Relaxed structures: R-3m Cs2O(10-14) on I4/mmm Rb2CaH4(001)

5 cells of Cs2O(10-14) on 8 of Rb2CaH4(001), with [3-2-1-1] along [010]; the film is strained by −0.5% and −4.0% in the plane and +2.6% along its normal. The learned potential PET-MAD placed the film on the substrate, for up to three pairs of terminations. DFT then relaxed up to 6 Å on each side of the interface, with the rest of the substrate held and the rest of the film rigid, and the same atoms of each slab alone.

The interface (24 Ca, 70 Cs, 96 H, 35 O and 48 Rb atoms), relaxed in r2SCAN+rVV10:
273
Lattice="8.918 0 0 0 17.8361 0 0 0 53.76" pbc="T T F"
H 0 4.451 6.655
H 4.459 4.451 6.655
H 0 8.91 6.655
H 4.459 8.91 6.655
H 0 13.369 6.655
H 4.459 13.369 6.655
H 0 17.828 6.655
H 4.459 17.828 6.655
Rb 2.23 2.224 6.751
Rb 6.689 2.224 6.751
Rb 2.23 6.684 6.751
Rb 6.689 6.684 6.751
Rb 2.23 11.143 6.751
Rb 6.689 11.143 6.751
Rb 2.23 15.601 6.751
Rb 6.689 15.601 6.751
Ca 4.458 0.001 8.947
Ca 8.917 0.001 8.947
Ca 4.458 4.46 8.947
Ca 8.917 4.46 8.947
Ca 4.458 8.919 8.947
Ca 8.917 8.919 8.947
Ca 4.458 13.378 8.947
Ca 8.917 13.378 8.947
H 2.227 0.002 8.964
H 6.686 0.002 8.964
H 0.004 2.231 8.967
H 4.463 2.231 8.967
H 2.227 4.461 8.964
H 6.686 4.461 8.964
H 0.004 6.69 8.967
H 4.463 6.69 8.967
H 2.227 8.92 8.964
H 6.686 8.92 8.964
H 0.004 11.149 8.967
H 4.463 11.149 8.967
H 2.227 13.379 8.964
H 6.686 13.379 8.964
H 0.004 15.608 8.967
H 4.463 15.608 8.967
Rb 2.229 2.229 11.121
Rb 6.689 2.229 11.121
Rb 2.229 6.689 11.121
Rb 6.689 6.689 11.121
Rb 2.229 11.148 11.121
Rb 6.689 11.148 11.121
Rb 2.229 15.607 11.121
Rb 6.689 15.607 11.121
H 0 0 11.244
H 4.459 0 11.244
H 0 4.459 11.244
H 4.459 4.459 11.244
H 0 8.918 11.244
H 4.459 8.918 11.244
H 0 13.377 11.244
H 4.459 13.377 11.244
H 2.229 2.229 13.997
H 6.689 2.229 13.997
H 2.229 6.689 13.997
H 6.689 6.689 13.997
H 2.229 11.148 13.997
H 6.689 11.148 13.997
H 2.229 15.607 13.997
H 6.689 15.607 13.997
Rb 0 0 14.12
Rb 4.459 0 14.12
Rb 0 4.459 14.12
Rb 4.459 4.459 14.12
Rb 0 8.918 14.12
Rb 4.459 8.918 14.12
Rb 0 13.377 14.12
Rb 4.459 13.377 14.12
H 2.229 0 16.299
H 6.689 0 16.299
H 0 2.229 16.299
Ca 2.229 2.229 16.299
H 4.459 2.229 16.299
Ca 6.689 2.229 16.299
H 2.229 4.459 16.299
H 6.689 4.459 16.299
H 0 6.689 16.299
Ca 2.229 6.689 16.299
H 4.459 6.689 16.299
Ca 6.689 6.689 16.299
H 2.229 8.918 16.299
H 6.689 8.918 16.299
H 0 11.148 16.299
Ca 2.229 11.148 16.299
H 4.459 11.148 16.299
Ca 6.689 11.148 16.299
H 2.229 13.377 16.299
H 6.689 13.377 16.299
H 0 15.607 16.299
Ca 2.229 15.607 16.299
H 4.459 15.607 16.299
Ca 6.689 15.607 16.299
Rb 0 0 18.477
Rb 4.459 0 18.477
Rb 0 4.459 18.477
Rb 4.459 4.459 18.477
Rb 0 8.918 18.477
Rb 4.459 8.918 18.477
Rb 0 13.377 18.477
Rb 4.459 13.377 18.477
H 2.229 2.229 18.601
H 6.689 2.229 18.601
H 2.229 6.689 18.601
H 6.689 6.689 18.601
H 2.229 11.148 18.601
H 6.689 11.148 18.601
H 2.229 15.607 18.601
H 6.689 15.607 18.601
H 0 0 21.354
H 4.459 0 21.354
H 0 4.459 21.354
H 4.459 4.459 21.354
H 0 8.918 21.354
H 4.459 8.918 21.354
H 0 13.377 21.354
H 4.459 13.377 21.354
Rb 2.229 2.229 21.477
Rb 6.689 2.229 21.477
Rb 2.229 6.689 21.477
Rb 6.689 6.689 21.477
Rb 2.229 11.148 21.477
Rb 6.689 11.148 21.477
Rb 2.229 15.607 21.477
Rb 6.689 15.607 21.477
Ca 0.006 0.021 23.635
H 6.678 0.004 23.582
H 4.504 2.214 23.621
H 8.862 2.248 23.596
Ca 4.451 4.439 23.647
H 6.692 4.483 23.633
Ca 0.002 8.914 23.641
H 2.229 8.919 23.608
Ca 4.455 8.929 23.631
H 4.468 11.153 23.648
H 2.232 13.295 23.608
H 4.526 15.601 23.609
H 8.87 15.622 23.65
Ca 0.011 4.465 23.681
H 2.229 4.536 23.657
H 4.461 6.689 23.663
H 8.916 6.693 23.655
H 6.687 8.914 23.686
H 8.912 11.146 23.657
Ca 0.016 13.391 23.657
Ca 4.445 13.389 23.687
H 6.689 13.358 23.672
H 2.218 17.834 23.689
Ca 4.431 17.819 23.658
Rb 6.735 2.189 25.582
Rb 2.247 11.142 25.707
Rb 6.659 15.627 25.665
Rb 2.248 6.694 25.752
Rb 6.577 6.732 25.802
Rb 6.755 11.113 25.831
H 8.72 0.058 25.905
H 4.521 4.416 25.921
H 0.095 8.922 25.935
H 4.358 8.931 25.913
H 0.045 13.382 25.941
H 8.852 4.537 26.035
H 4.483 13.309 26.035
H 4.593 17.801 25.958
Rb 2.372 2.195 26.189
Rb 1.919 15.82 26.196
Cs 5.374 3.066 28.78
O 2.824 2.005 28.915
Cs 2.122 13.384 28.946
O 1.53 16.026 28.99
Cs 3.896 17.315 29.035
Cs 0.278 0.815 29.107
Cs 0.286 9.862 29.056
Cs 2.135 4.739 29.231
Cs 4.101 8.138 29.246
Cs 7.724 14.974 29.189
Cs 7.427 6.359 29.328
Cs 5.888 11.625 29.412
O 4.937 5.475 29.644
O 6.781 8.924 29.59
O 8.654 12.413 29.739
Cs 2.616 2.128 31.927
O 1.665 4.734 32.033
O 7.208 15.463 32.009
Cs 0.918 16.287 32.013
O 0.088 1.083 32.106
O 3.481 8.358 32.098
O 5.31 11.91 32.108
Cs 4.559 14.55 32.144
Cs 6.37 0.241 32.155
Cs 8.024 3.746 32.183
Cs 0.889 7.435 32.208
Cs 2.66 11.003 32.176
Cs 4.323 5.697 32.3
Cs 6.134 9.222 32.298
Cs 7.995 12.77 32.36
Cs 8.734 1.287 35.006
Cs 1.6 4.854 35.006
Cs 3.383 8.421 35.006
Cs 5.167 11.988 35.006
Cs 6.951 15.556 35.006
O 6.104 0.337 35.074
Cs 5.264 2.94 35.13
O 7.888 3.904 35.074
Cs 7.047 6.508 35.13
O 0.754 7.472 35.074
Cs 8.831 10.075 35.13
O 2.537 11.039 35.074
Cs 1.697 13.642 35.13
O 4.321 14.606 35.074
Cs 3.48 17.209 35.13
Cs 5.927 0.461 37.965
O 5.081 3.079 38.033
Cs 7.71 4.028 37.965
O 6.864 6.646 38.033
Cs 0.576 7.595 37.965
O 8.648 10.213 38.033
Cs 2.36 11.163 37.965
O 1.513 13.78 38.033
Cs 4.143 14.73 37.965
O 3.297 17.348 38.033
Cs 2.456 2.115 38.089
Cs 4.24 5.682 38.089
Cs 6.024 9.249 38.089
Cs 7.807 12.816 38.089
Cs 0.673 16.384 38.089
Cs 4.903 3.202 40.925
Cs 6.687 6.77 40.925
Cs 8.47 10.337 40.925
Cs 1.336 13.904 40.925
Cs 3.119 17.471 40.925
Cs 8.567 1.289 41.048
O 2.273 2.253 40.992
Cs 1.432 4.856 41.048
O 4.057 5.82 40.992
Cs 3.216 8.423 41.048
O 5.84 9.387 40.992
Cs 5 11.991 41.048
O 7.624 12.955 40.992
Cs 6.783 15.558 41.048
O 0.489 16.522 40.992
Cs 5.676 0.536 43.766
Cs 7.46 4.103 43.766
Cs 0.325 7.67 43.766
Cs 2.109 11.238 43.766
Cs 3.893 14.805 43.766
Cs 2.049 2.342 43.921
Cs 3.833 5.909 43.921
Cs 5.617 9.476 43.921
Cs 7.4 13.044 43.921
Cs 0.266 16.611 43.921
O 8.337 1.437 44.017
O 1.203 5.004 44.017
O 2.986 8.571 44.017
O 4.77 12.139 44.017
O 6.553 15.706 44.017
O 4.91 0.895 46.382
O 6.694 4.462 46.382
O 8.478 8.03 46.382
O 1.343 11.597 46.382
O 3.127 15.164 46.382
Cs 7.617 1.781 46.758
Cs 0.483 5.349 46.758
Cs 2.266 8.916 46.758
Cs 4.05 12.483 46.758
Cs 5.833 16.05 46.758
Cs 4.35 3.407 47.105
Cs 6.134 6.974 47.105
Cs 7.917 10.541 47.105
Cs 0.783 14.109 47.105
Cs 2.567 17.676 47.105

The strained slab of R-3m Cs2O(10-14) alone (70 Cs and 35 O atoms), relaxed in r2SCAN+rVV10:
105
Lattice="8.918 0 0 0 17.8361 0 0 0 32" pbc="T T F"
Cs 5.664 2.794 6.981
Cs 7.449 6.361 6.983
Cs 0.309 9.931 6.969
Cs 2.09 13.5 6.954
Cs 3.885 17.063 6.986
Cs 0.585 0.874 7.293
Cs 2.368 4.44 7.293
Cs 4.149 8.005 7.297
Cs 5.931 11.575 7.294
Cs 7.716 15.145 7.297
O 3.299 1.748 7.614
O 5.083 5.314 7.614
O 6.863 8.884 7.606
O 8.646 12.452 7.598
O 1.516 16.016 7.605
O 8.823 1.212 10.015
O 1.685 4.783 10.012
O 3.477 8.346 10.02
O 5.263 11.911 10.021
O 7.044 15.478 10.019
Cs 6.193 0.299 10.141
Cs 7.973 3.869 10.138
Cs 0.842 7.441 10.139
Cs 2.63 11.003 10.138
Cs 4.411 14.566 10.139
Cs 2.547 2.119 10.288
Cs 4.331 5.68 10.288
Cs 6.123 9.247 10.285
Cs 7.909 12.811 10.28
Cs 0.772 16.382 10.282
Cs 8.623 1.344 12.992
Cs 1.489 4.912 12.992
Cs 3.272 8.479 12.992
Cs 5.056 12.046 12.992
Cs 6.84 15.613 12.992
O 5.994 0.395 13.059
Cs 5.153 2.998 13.115
O 7.777 3.962 13.059
Cs 6.936 6.565 13.115
O 0.643 7.529 13.059
Cs 8.72 10.133 13.115
O 2.426 11.097 13.059
Cs 1.585 13.7 13.115
O 4.21 14.664 13.059
Cs 3.369 17.267 13.115
Cs 5.816 0.519 15.951
O 4.97 3.136 16.018
Cs 7.599 4.086 15.951
O 6.753 6.704 16.018
Cs 0.465 7.653 15.951
O 8.537 10.271 16.018
Cs 2.248 11.22 15.951
O 1.402 13.838 16.018
Cs 4.032 14.787 15.951
O 3.186 17.405 16.018
Cs 2.345 2.172 16.075
Cs 4.129 5.739 16.075
Cs 5.912 9.307 16.075
Cs 7.696 12.874 16.075
Cs 0.562 16.441 16.075
Cs 4.792 3.26 18.911
Cs 6.575 6.827 18.911
Cs 8.359 10.395 18.911
Cs 1.225 13.962 18.911
Cs 3.008 17.529 18.911
Cs 8.456 1.347 19.034
O 2.162 2.311 18.978
Cs 1.321 4.914 19.034
O 3.946 5.878 18.978
Cs 3.105 8.481 19.034
O 5.729 9.445 18.978
Cs 4.889 12.048 19.034
O 7.513 13.012 18.978
Cs 6.672 15.615 19.034
O 0.379 16.579 18.978
Cs 5.565 0.594 21.752
Cs 7.349 4.161 21.752
Cs 0.214 7.728 21.752
Cs 1.998 11.295 21.752
Cs 3.782 14.863 21.752
Cs 1.938 2.4 21.907
Cs 3.722 5.967 21.907
Cs 5.506 9.534 21.907
Cs 7.289 13.101 21.907
Cs 0.155 16.668 21.907
O 8.226 1.494 22.003
O 1.092 5.062 22.003
O 2.875 8.629 22.003
O 4.659 12.196 22.003
O 6.442 15.763 22.003
O 4.8 0.953 24.368
O 6.583 4.52 24.368
O 8.367 8.087 24.368
O 1.232 11.655 24.368
O 3.016 15.222 24.368
Cs 7.506 1.839 24.743
Cs 0.372 5.406 24.743
Cs 2.155 8.973 24.743
Cs 3.939 12.541 24.743
Cs 5.722 16.108 24.743
Cs 4.239 3.465 25.091
Cs 6.023 7.032 25.091
Cs 7.806 10.599 25.091
Cs 0.672 14.166 25.091
Cs 2.455 17.733 25.091
